Relaxed point defects in BaGdPt2 (Pmmn)

Each is one defect in a periodic cell, named by the atoms that it adds and removes. Nearby atoms may have rearranged, and its site needn't be the most stable one. Unless it was free, the lattice is the bulk crystal's, which may come from another functional.

One interstitial H atom (Ba4Gd4HPt8, net moment 0.1 μB), relaxed in r2SCAN with the lattice free:
17
Lattice="0.0001 -4.4105 -12.1533 -4.0528 -0.0001 12.1533 0.0002 0.0002 -24.3066" pbc="T T T"
Gd -0.951 -3.302 -29.186
Ba -2.977 -3.314 -22.72
Pt -0.951 -1.108 -21.65
Pt -0.951 -3.336 -19.848
Gd -0.951 -3.325 -17.033
Pt -2.986 -1.108 -16.552
Pt -2.977 -3.314 -14.768
Ba -0.951 -1.108 -13.83
H -0.951 -1.108 -11.132
Ba -2.977 -3.314 -10.566
Pt -0.951 -1.108 -9.439
Pt -0.951 -3.292 -7.695
Gd -3.012 -1.108 -7.212
Pt -2.968 -1.108 -4.399
Pt -2.977 -3.314 -2.615
Ba -0.951 -1.109 -1.553
Gd -2.942 -1.109 4.941
